Relaxed structures: amorphous Hf77Ta17Al6 oxide

A learned potential made each cell by melting and quenching, and DFT then relaxed it at 0 K.

A cell of the glass, with its volume free (Al2Hf25O68Ta6), relaxed in r2SCAN+rVV10:
101
Lattice="10.7791 0 0 0 10.7791 0 0 0 10.7791" pbc="T T T"
O 1.261 9.462 0.042
Hf 1.224 5.872 0.072
O 1.568 2.399 0.349
O 4.615 9.625 0.401
O 7.568 1.579 0.513
O 10.032 6.242 0.66
Hf 3.581 3.237 0.761
O 7.074 5.212 0.836
Hf 0.953 0.508 0.934
Hf 10.449 8.298 0.958
Hf 3.004 8.75 1.032
O 9.787 3.679 1.422
Ta 5.635 6.422 1.513
O 5.776 2.765 1.635
O 7.446 10.072 1.627
O 1.422 7.433 1.745
Hf 8.694 5.732 1.979
O 10.296 10.131 1.974
O 2.527 10.478 2.036
O 1.549 4.814 2.102
O 4.483 4.925 2.058
O 4.025 7.39 2.191
Ta 6.705 1.047 2.326
O 6.923 7.315 2.486
O 9.306 7.644 2.522
O 5.078 0.339 2.652
O 0.602 1.544 2.663
O 3.478 2.518 2.746
Hf 0.217 3.496 3.041
Hf 2.545 6.246 3.224
O 7.107 4.669 3.315
Hf 8.026 8.93 3.469
Hf 5.105 3.633 3.595
O 9.736 5.089 3.619
O 8.167 0.271 3.727
Hf 3.278 0.662 3.68
O 6.631 2.182 3.95
Hf 10.381 0.337 3.972
O 9.299 2.587 4.08
O 2.765 8.056 4.339
O 3.489 4.93 4.412
O 9.94 9.142 4.522
O 0.981 6.428 4.615
O 1.434 10.5 4.559
O 1.201 2.917 4.799
Ta 8.328 4.387 4.761
O 4.378 10.212 4.872
Al 8.066 1.548 5.083
O 7.027 8.607 5.092
Hf 0.931 8.455 5.239
O 3.763 1.977 5.312
O 7.772 5.987 5.51
O 4.953 6.969 5.483
O 5.561 4.096 5.554
Ta 4.07 8.676 5.772
O 9.62 0.78 5.894
O 6.792 0.88 6.127
Al 0.495 5.619 6.142
O 7.839 3.096 6.189
Ta 2.293 2.754 6.312
O 9.857 4.621 6.252
Hf 3.999 5.327 6.375
O 1.916 4.69 6.613
O 2.386 8.985 6.639
Hf 6.773 7.177 6.69
Hf 5.725 2.526 6.908
O 0.249 7.235 6.917
O 5.334 8.833 7.263
O 1.472 1.473 7.353
O 3.898 3.481 7.408
O 7.997 8.619 7.514
Hf 6.818 10.289 7.53
Hf 10.353 0.696 7.736
O 5.551 5.842 7.775
O 3.127 6.733 7.785
Hf 8.639 4.094 7.917
O 5.147 0.836 7.982
O 0.127 9.519 8.027
O 8.448 6.155 8.119
O 9.972 2.621 8.301
Hf 9.581 7.782 8.427
O 8.478 0.296 8.461
O 6.801 3.152 8.481
Hf 1.907 8.37 8.579
O 3.058 9.955 8.996
Hf 4.251 5.919 9.397
O 0.465 4.616 9.557
O 0.423 7.365 9.635
O 6.472 10.192 9.589
Ta 4.564 0.005 9.686
O 8.624 3.987 9.95
O 5.048 4.158 10.204
O 2.84 7.349 10.229
Hf 10.414 3.047 10.324
O 9.081 8.75 10.266
O 10.192 0.881 10.355
O 2.861 4.819 10.481
Hf 8.262 10.607 10.488
O 4.12 1.57 10.552
Hf 6.826 3.418 10.615
O 5.437 7.021 10.557

A cell of the glass, with its volume free (Al2Hf26O70Ta6), relaxed in r2SCAN+rVV10:
104
Lattice="10.7731 0 0 0 10.7731 0 0 0 10.7731" pbc="T T T"
Hf 4.659 1.669 0.129
Ta 8.26 1.689 0.204
Hf 1.036 2.474 0.162
O 9.064 7.634 0.195
Hf 4.347 6.973 0.362
O 6.777 8.993 0.391
O 3.142 3.016 0.501
O 6.449 6.344 0.656
O 0.159 9.205 0.849
O 8.264 4.65 0.859
O 9.853 2.498 0.992
O 6.415 2.761 0.968
O 4.528 4.971 1.003
O 1.529 0.914 1.171
Al 6.441 10.515 1.256
Ta 0.239 7.318 1.391
O 4.767 0.267 1.577
O 0.974 4.131 1.605
O 2.206 6.621 1.626
O 7.811 0.623 1.941
Ta 6.546 4.485 1.865
O 4.8 7.818 2.096
Hf 6.886 7.796 2.125
Hf 2.876 4.538 2.179
O 9.778 6.171 2.241
Hf 0.99 10.302 2.446
Hf 9.864 4.033 2.478
O 2.851 9.497 2.554
O 6.319 9.651 2.909
O 0.721 8.208 3.005
O 7.968 3.632 3.119
Al 4.505 9.909 3.064
O 7.194 6.089 3.169
O 10 0.061 3.447
O 5.536 3.996 3.419
O 8.433 8.365 3.392
Hf 2.768 7.688 3.566
O 2.923 3.276 3.682
O 3.54 5.803 3.687
Hf 8.045 10.425 3.824
O 1.616 0.517 4.124
O 10.47 2.803 4.078
O 10.498 5.279 4.23
Hf 8.901 6.555 4.34
O 4.504 0.338 4.392
O 4.334 8.655 4.539
O 7.488 1.374 4.819
Hf 3.073 1.674 4.852
Hf 6.915 3.394 4.913
Hf 10.659 0.986 5.22
O 1.834 7.832 5.24
Hf 4.01 4.755 5.374
O 4.766 2.78 5.586
Ta 0.407 4.041 5.577
O 9.917 7.855 5.603
O 8.571 4.408 5.73
O 1.983 4.909 5.657
O 6 4.993 5.849
O 6.891 9.738 5.76
O 9.16 10.282 5.784
O 1.355 2.355 5.956
O 7.576 7.1 5.973
Hf 4.699 9.841 6.112
O 0.83 10.571 6.598
O 3.485 0.847 6.725
O 9.467 1.976 6.747
O 4.137 6.369 6.669
Hf 0.867 8.535 6.728
Ta 8.473 8.601 6.743
Hf 7.748 0.777 6.815
O 6.9 2.657 7.047
O 10.685 4.615 7.344
Hf 6.162 6.344 7.324
O 2.972 9.205 7.276
O 5.393 8.388 7.487
Hf 4.903 2.177 7.623
O 3.664 3.847 7.623
O 5.842 0.266 7.682
Hf 8.775 3.761 7.746
O 1.556 6.86 7.717
O 9.896 8.127 8.004
Hf 2.002 0.328 8.242
Hf 3.523 7.491 8.205
O 8.173 10.007 8.226
O 7.42 5.116 8.369
O 7.391 7.668 8.686
Ta 0.762 5.658 8.988
O 1.023 9.517 8.995
O 5.042 6.041 9.126
O 0.869 1.612 9.173
Hf 6.276 9.418 9.167
O 3.711 0.966 9.284
O 8.35 2.525 9.323
O 5.265 3.033 9.453
Hf 3.76 4.386 9.514
O 9.732 5.092 9.458
O 1.634 4.113 9.578
O 2.804 6.272 9.795
Hf 9.979 9.213 9.81
O 4.447 8.55 9.854
Hf 8.077 6.088 10.107
O 0.526 7.029 10.257
O 9.2 0.182 10.437
O 6.459 0.551 10.363

A cell of the glass, with its volume free (Al2Hf26O70Ta6), relaxed in r2SCAN+rVV10:
104
Lattice="10.8883 0 0 0 10.8883 0 0 0 10.8883" pbc="T T T"
O 4.029 0.856 0.056
O 6.11 2.418 0.146
Ta 3.007 5.222 0.124
Hf 8.432 7.118 0.062
O 9.792 0.361 0.201
O 2.923 7.202 0.205
Al 9.187 4.314 0.448
Ta 0.782 10.475 0.602
O 4.788 5.506 0.827
O 6.925 10.106 0.996
O 2.534 10.013 1.149
O 9.936 5.705 1.227
O 5.006 8.367 1.213
Ta 8.74 10.144 1.368
O 9.249 8.262 1.538
O 1.996 4.887 1.612
O 8.563 3.304 1.706
O 7.422 6.542 1.849
Ta 3.571 0.69 1.965
Hf 6.781 2.275 1.969
O 1.207 7.699 2.113
Hf 3.105 8.169 2.089
O 3.183 2.468 2.151
O 10.77 10.244 2.323
O 5.422 0.789 2.493
O 8.381 0.888 2.487
Hf 0.545 5.927 2.583
Hf 5.64 5.949 2.599
Hf 5.907 9.558 2.72
O 5.919 3.91 2.775
O 3.921 9.791 3.148
O 0.208 3.703 3.229
O 3.808 6.693 3.209
O 8.129 9.525 3.293
O 1.994 0.74 3.379
Hf 8.448 7.433 3.38
Hf 9.17 3.37 3.648
O 6.276 7.829 3.685
Hf 2.012 2.905 3.827
O 10.359 7.113 3.976
O 7.257 2.282 4.078
O 3.593 4.004 4.248
O 8.585 5.152 4.2
Hf 0.896 10.1 4.2
O 1.577 5.606 4.44
Hf 8.185 0.402 4.541
O 5.707 5.644 4.705
O 1.753 8.438 4.849
Hf 5.589 3.538 4.853
O 6.345 10.203 4.923
O 9.645 1.994 4.987
O 9.992 10.458 5.087
Hf 3.602 5.933 5.17
O 8.125 7.449 5.386
O 4.844 1.82 5.476
O 1.614 2.139 5.66
Hf 0.62 6.853 5.676
O 4.306 7.942 5.826
Hf 6.289 8.113 5.938
O 1.402 10.618 6.138
O 7.174 3.731 6.158
Hf 8.132 5.556 6.209
Hf 10.705 1.081 6.501
Hf 5.503 0.346 6.555
O 4.314 4.594 6.552
O 7.722 0.857 6.657
O 10.115 5.82 6.716
O 2.4 6.571 6.729
Hf 2.747 8.803 6.894
O 3.649 10.687 6.948
Al 2.508 1.229 7.011
O 6.618 6.496 7.243
O 1.258 4.133 7.392
O 0.684 8.28 7.352
O 6.286 9.455 7.455
O 8.728 8.738 7.59
O 9.855 2.658 7.688
Hf 7.745 2.679 7.859
O 3.585 2.304 8.003
O 1.109 1.32 8.148
Hf 3.085 4.368 8.08
O 8.37 4.691 8.133
O 9.941 10.759 8.176
O 5.923 0.903 8.529
Hf 10.697 4.805 8.487
Hf 7.849 10.39 8.51
O 3.586 8.645 8.683
Ta 10.239 8.591 8.653
O 6.04 3.511 8.751
Hf 6.515 5.455 9.003
O 4.408 5.898 9.154
O 8.307 1.386 9.332
O 9.932 6.821 9.409
Hf 10.458 1.581 9.486
O 1.658 5.285 9.567
Ta 4.816 2.064 9.698
O 6.608 7.314 9.959
O 3.605 3.585 10.098
O 10.227 3.562 10.129
Hf 4.587 7.738 10.074
O 8.637 9.168 10.107
O 0.531 9.321 10.051
O 7.876 5.156 10.532
O 1.181 1.252 10.849

A cell of the glass, with its volume free (Al3Hf26O69Ta5), relaxed in r2SCAN+rVV10:
103
Lattice="10.6307 0 0 0 10.6307 0 0 0 10.6307" pbc="T T T"
O 1.393 1.6 0.103
O 9.119 1.979 0.07
Hf 2.114 5.393 0.116
Ta 3.157 2.129 0.484
Hf 9.628 3.983 0.546
O 7.048 7.545 0.46
O 6.965 0.494 0.638
O 3.341 10.573 0.741
Hf 6.741 5.402 0.837
Al 5.205 10.505 0.997
O 10.033 10.494 1.167
O 3.191 6.481 1.382
O 2.691 3.8 1.494
O 4.737 1.712 1.622
O 0.4 5.211 1.616
O 9.118 7.564 1.657
O 5.42 4.263 1.815
Hf 8.755 1.089 2.033
O 8.291 4.651 1.96
Hf 1.322 10.316 1.956
O 9.943 2.788 2.362
O 2.088 1.662 2.478
O 6.086 6.545 2.514
Hf 7.184 8.197 2.539
O 0.947 8.348 2.541
O 5.728 9.666 2.482
Hf 4.164 5.68 2.85
Al 5.524 2.78 2.864
Hf 1.236 3.555 2.923
O 7.303 2.304 3.02
Hf 10.171 6.545 3.181
O 8.069 10.208 3.234
O 10.393 0.428 3.462
O 2.668 10.129 3.638
O 2.298 5.225 3.672
Hf 8.488 3.837 3.916
O 4.458 3.812 4.015
O 5.089 1.44 4.142
O 8.383 5.875 4.144
O 3.981 7.381 4.058
O 9.019 8.144 4.07
O 10.449 4.554 4.152
Hf 2.135 8.183 4.167
Hf 3.103 1.396 4.286
Hf 6.372 10.545 4.398
O 6.532 8.481 4.555
O 1.859 2.958 4.771
O 0.724 6.811 4.767
Ta 9.559 9.954 4.785
O 6.835 3.851 5.186
O 0.71 9.292 5.218
O 5.874 6.268 5.545
Hf 1.433 5.023 5.574
O 7.942 0.027 5.746
Hf 7.891 7.142 5.682
O 9.048 2.801 5.764
Hf 4.877 4.512 5.875
Hf 4.873 8.023 5.907
O 10.474 0.603 6.114
O 2.836 8.457 6.114
O 5.212 10.241 6.098
O 3.02 0.832 6.186
O 3.261 5.628 6.352
O 9.172 8.577 6.497
Hf 1.622 10.174 6.843
O 8.675 5.646 6.948
Hf 7.642 3.845 7.016
O 4.293 2.859 7.147
O 0.596 3.777 7.055
O 6.585 8.206 7.089
Ta 10.215 2.156 7.213
O 1.003 6.233 7.259
Ta 4.727 0.919 7.582
O 5.998 4.859 7.601
Al 2.463 7.209 7.645
Hf 8.049 9.567 7.79
O 6.514 2.322 7.861
O 4.265 7.699 7.917
O 0.922 1.076 8.22
O 1.579 8.763 8.224
Hf 10.227 5.334 8.326
O 8.953 0.882 8.354
O 9.108 3.391 8.387
O 3.447 10.448 8.397
O 6.36 10.604 8.474
O 7.879 7.645 8.826
Hf 5.113 3.775 9.054
Hf 5.855 7.592 9.189
O 2.623 6.868 9.493
Hf 7.329 1.592 9.623
O 4.64 1.75 9.602
O 9.256 9.408 9.564
O 10.612 6.886 9.662
Hf 2.95 9.008 9.802
Hf 10.521 0.384 9.895
O 3.257 3.839 9.866
O 0.504 4.31 9.852
O 5.432 5.752 9.904
O 6.765 3.463 10.247
O 8.616 5.504 10.197
Ta 9.065 7.615 10.354
O 4.976 9.006 10.35
O 1.227 9.576 10.619

A cell of the glass, with its volume free (AlHf26O66Ta5), relaxed in r2SCAN+rVV10:
98
Lattice="10.7222 0 0 0 10.7222 0 0 0 10.7222" pbc="T T T"
Hf 0.784 6.521 0.051
O 4.061 5.465 0.184
O 7.813 7.003 0.179
Hf 5.819 9.807 0.393
O 6.707 0.884 0.819
O 1.455 0.177 0.993
O 0.116 2.992 1.245
O 2.217 7.653 1.186
O 4.643 8.377 1.222
Al 8.819 2.608 1.531
O 3.511 3.029 1.562
O 10.166 7.471 1.71
O 7.42 9.251 1.695
O 4.567 0.162 1.818
Hf 5.387 2.128 1.825
Hf 2.9 9.557 1.8
O 9.166 0.93 1.912
O 1.026 5.542 1.883
Ta 8.309 7.532 1.933
Hf 1.789 1.999 2.029
O 7.141 2.837 2.321
O 9.019 4.129 2.551
O 1.213 9.168 2.944
O 5.43 4.651 3.083
O 7.596 6.282 3.054
Hf 1.28 7.173 3.145
O 2.495 0.517 3.239
Hf 0.154 4.306 3.158
Hf 8.304 10.545 3.216
O 2.124 3.672 3.457
O 0.311 2.22 3.574
Hf 7.267 4.384 3.681
O 4.619 2.228 3.763
O 2.97 6.333 3.96
O 8.63 8.567 3.985
O 6.434 0.103 4.137
O 3.732 9.097 4.051
Hf 3.845 4.335 4.156
Hf 4.414 0.315 4.339
O 8.298 1.567 4.388
O 0.21 5.921 4.372
O 10.117 10.684 4.4
Hf 1.318 10.185 4.714
Ta 9.998 1.878 5.105
O 9.734 3.873 5.202
O 1.47 8.241 5.217
O 6.846 3.234 5.374
Hf 3.451 7.687 5.504
O 2.842 0.585 5.645
O 7.182 5.665 5.868
O 4.516 5.816 5.899
Hf 6.98 1.199 5.998
O 3.599 3.421 5.988
Hf 8.811 8.494 6.014
O 0.61 1.155 6.317
Hf 0.108 5.244 6.337
O 5.204 0.325 6.398
O 5.265 8.265 6.539
O 8.111 10.313 6.525
O 10.094 7.051 6.708
O 10.452 9.456 6.747
O 1.898 6.339 6.813
O 8.949 2.033 6.858
Hf 2.427 2.041 6.978
Hf 7.801 3.945 7.03
O 1.36 3.831 7.088
Ta 6.079 6.6 7.175
O 2.891 8.847 7.269
Hf 3.258 4.951 7.356
O 7.688 7.654 7.616
Hf 0.983 8.092 7.749
O 6.701 2.438 7.821
Hf 9.819 0.343 7.918
O 9.535 4.708 7.891
Hf 4.566 9.873 7.966
O 3.069 0.682 8.342
O 7.006 5.273 8.419
O 4.529 6.185 8.377
O 3.518 3.338 8.559
O 0.374 1.692 8.879
O 0.63 9.901 8.973
O 8.408 0.322 9.21
Hf 8.676 6.317 9.213
O 5.627 0.229 9.344
O 10.334 7.46 9.262
O 2.113 7.293 9.365
O 5.34 8.485 9.385
Hf 7.054 1.709 9.701
Ta 1.832 0.354 9.831
Hf 0.035 3.419 10.01
O 1.644 4.716 10.027
Hf 3.896 7.365 10.307
O 3.193 9.757 10.302
O 9.875 5.235 10.443
O 2.098 2.243 10.529
O 8.671 2.825 10.453
Ta 3.578 3.729 10.451
O 5.352 2.922 10.565

A cell of the glass, with its volume free (Al2Hf25O68Ta6), relaxed in r2SCAN+rVV10:
101
Lattice="10.8343 0 0 0 10.8343 0 0 0 10.8343" pbc="T T T"
O 8.036 1.49 0.021
Ta 6.926 3.273 0.104
Hf 4.723 5.855 0.1
O 9.01 10.02 0.149
O 2.839 7.088 0.156
O 4.64 0.889 0.309
Ta 5.138 9.853 0.324
Al 1.234 2.037 0.507
O 5.003 3.672 0.636
O 8.516 4.153 1.022
O 0.605 0.601 1.189
O 2.804 2.562 1.159
O 0.518 3.499 1.263
O 0.422 8.38 1.306
O 6.732 9.823 1.598
O 6.692 2.228 1.84
O 4.48 8.695 1.803
Hf 8.181 0.43 1.857
Hf 6.819 7.749 1.929
Hf 4.732 2.041 2.036
O 5.825 6.052 2.016
Hf 2.211 7.53 1.995
O 3.442 5.758 2.131
Ta 9.731 3.695 2.294
Hf 2.231 4.202 2.372
O 8.76 7.212 2.406
Ta 0.46 10.109 2.512
O 0.87 5.916 2.595
O 2.325 9.487 2.625
O 9.336 2 2.719
O 9.445 9.98 2.731
O 4.411 0.466 3.095
O 4.069 3.512 3.276
O 7.285 0.475 3.726
Ta 10.038 6.725 3.679
O 9.55 4.832 3.774
Hf 4.763 6.171 3.847
O 5.887 7.916 3.802
Hf 4.263 9.476 3.754
O 0.662 0.368 4.046
O 1.439 3.469 4.015
O 0.408 8.236 3.994
O 3.145 7.507 4.065
O 6.091 4.896 4.673
O 8.695 7.086 5.064
Hf 1.459 1.686 5.178
Hf 4.738 3.313 5.21
O 2.832 9.873 5.187
O 3.267 4.865 5.359
Ta 7.051 0.387 5.512
O 3.431 1.782 5.519
O 0.596 6.1 5.523
O 5.367 10.367 5.489
O 6.424 2.24 5.632
Al 1.464 4.529 5.561
Hf 1.82 8.183 5.615
O 8.73 10.353 5.79
O 0.313 3.142 6.102
Hf 7.006 6.134 6.16
O 5 6.565 6.179
Hf 8.96 8.537 6.534
O 0.147 8.724 6.626
O 7.848 4.465 6.904
O 7.052 8.29 6.89
Hf 3.719 10.769 6.916
O 1.336 1.041 7.067
O 5.026 3.852 7.156
O 2.328 7.021 7.272
O 1.831 4.514 7.442
Hf 3.798 5.472 7.506
O 7.388 0.952 7.565
O 9.273 6.694 7.573
O 2.214 9.533 7.568
Hf 6.816 2.922 7.659
Hf 0.358 6.103 7.706
O 4.619 9.218 7.692
Hf 0.365 10.318 8
Hf 0.39 2.804 8.122
O 6.677 6.25 8.193
O 3.878 1.34 8.281
O 9.318 9.417 8.483
O 10.061 1.194 8.63
Hf 5.934 8.155 8.598
O 10.333 4.536 8.671
O 4.295 6.904 8.973
Hf 8.335 5.471 9.059
O 8.077 3.427 9.249
Hf 2.543 8.153 9.154
Hf 8.26 0.218 9.335
O 0.697 7.181 9.319
O 5.87 2.512 9.436
O 3.765 4.546 9.468
O 6.478 9.946 9.644
O 1.652 2.356 9.673
O 0.922 9.626 9.724
Hf 3.853 2.538 9.835
O 3.682 9.471 10.126
O 8.865 6.935 10.319
O 6.641 5.15 10.41
Hf 10.134 8.437 10.441
O 5.909 7.741 10.803
